Relaxed point defects in AcNaSiSe4 (Ama2)

Each is one defect in a periodic cell, named by the atoms that it adds and removes. Nearby atoms may have rearranged, and its site needn't be the most stable one. Unless it was free, the lattice is the bulk crystal's, which may come from another functional.

One interstitial H atom (Ac8HNa8Se32Si8, charge +1), loosely relaxed in r2SCAN:
57
Lattice="0 -10.4352 -7.0563 0 10.4352 -7.0563 10.586 0 -7.0563" pbc="T T T"
Na 7.965 -1.888 -18.056
Si 7.978 2.298 -17.815
Ac 10.564 5.281 -17.483
Se 9.873 2.248 -16.563
Se 6.07 2.266 -16.572
Se 7.939 -4.531 -15.886
Se 7.943 -0.959 -15.43
Na 7.962 3.233 -14.528
Si 7.94 -2.935 -14.26
Si 7.897 7.497 -14.263
Ac 5.305 -0.016 -14.157
H 10.573 -6.84 -14.118
Ac 10.565 -0.008 -14.091
Se 4.562 2.99 -13.077
Se 6.022 -2.963 -13.028
Se 9.817 -2.968 -12.974
Se 6.025 7.487 -12.975
Se 9.808 7.46 -13.022
Se 7.952 -9.703 -12.421
Se 2.622 -0.639 -12.368
Se 7.928 0.713 -12.373
Se 8.027 -6.15 -11.915
Se 2.633 -4.225 -11.906
Se 7.902 4.275 -11.925
Na 7.881 -1.924 -11.005
Na 3.29 1.782 -10.834
Si 7.898 2.31 -10.75
Si 2.63 -2.252 -10.739
Ac 5.317 -5.195 -10.642
Ac 10.547 5.247 -10.639
Ac 5.304 5.29 -10.578
Se 0.744 -2.252 -9.469
Se 4.532 -2.225 -9.489
Se 5.966 2.243 -9.539
Se 4.547 8.219 -9.492
Se 9.744 2.303 -9.408
Se 2.636 -5.897 -8.913
Se 2.675 4.511 -8.86
Se 7.886 -4.537 -8.821
Se 2.63 -9.504 -8.427
Se 7.897 -0.97 -8.382
Se 2.614 0.951 -8.322
Na 2.729 7.148 -7.463
Si 2.767 -7.512 -7.361
Na 2.665 -3.257 -7.446
Na 7.58 3.294 -7.429
Si 2.647 2.951 -7.204
Ac 10.55 -0.087 -7.095
Ac 5.264 -0.02 -7.022
Se 0.812 -7.402 -6.005
Se 4.556 2.984 -5.955
Se 0.75 2.992 -5.95
Se 2.62 -0.688 -5.308
Se 2.606 -4.256 -4.814
Na 2.661 1.969 -3.963
Si 2.642 -2.267 -3.678
Se 0.77 -2.229 -2.374

One interstitial H atom (Ac8HNa8Se32Si8, charge -1), loosely relaxed in r2SCAN:
57
Lattice="0 -10.4352 -7.0563 0 10.4352 -7.0563 10.586 0 -7.0563" pbc="T T T"
Na 7.932 -1.989 -18.051
Si 7.964 2.256 -17.8
Se 9.884 2.222 -16.583
Se 6.109 2.256 -16.478
Se 7.912 -4.533 -15.935
Se 7.935 -0.965 -15.44
Na 8.083 3.259 -14.516
Si 7.929 -2.95 -14.293
Si 7.944 7.485 -14.293
Ac 5.288 -0.025 -14.116
Se 6.037 -2.995 -13.021
Se 9.821 -2.984 -13.032
Se 4.534 2.937 -13.047
Se 9.837 7.441 -13.022
Se 6.053 7.452 -13.031
Se 7.934 -9.772 -12.374
Se 7.942 0.664 -12.373
Se 2.646 -0.631 -12.347
Se 7.967 -6.201 -11.908
Se 7.907 4.234 -11.908
Se 2.645 -4.144 -11.838
Na 7.943 -1.989 -10.994
Na 2.644 1.907 -10.918
Si 2.643 -2.184 -10.68
Si 7.911 2.256 -10.743
Ac 5.247 5.194 -10.653
Ac 5.293 -5.256 -10.614
Ac 10.581 5.18 -10.614
Se 0.728 -2.203 -9.456
Se 4.559 -2.203 -9.46
Se 5.992 2.222 -9.525
Se 4.522 8.127 -9.481
Se 9.768 2.254 -9.425
Se 2.643 4.345 -9.193
Se 2.644 -5.93 -8.874
Se 7.962 -4.531 -8.88
Se 2.646 -9.501 -8.417
Se 7.942 -0.964 -8.382
Se 2.642 1.09 -8.213
Na 2.646 -3.228 -7.523
Na 7.799 3.255 -7.46
Na 2.644 6.878 -7.545
Si 2.643 -7.528 -7.245
Ac 0.045 0.014 -7.076
Ac 5.243 0.015 -7.074
Si 2.644 3.338 -7.06
Ac 0.004 10.41 -7.059
H 2.643 4.725 -6.515
Se 0.753 -7.499 -5.99
Se 0.662 2.925 -5.892
Se 4.624 2.925 -5.886
Se 2.642 -0.698 -5.306
Se 2.644 -4.241 -4.96
Na 2.638 1.928 -3.987
Si 2.644 -2.315 -3.712
Ac 0.041 -5.241 -3.598
Se 0.766 -2.307 -2.425
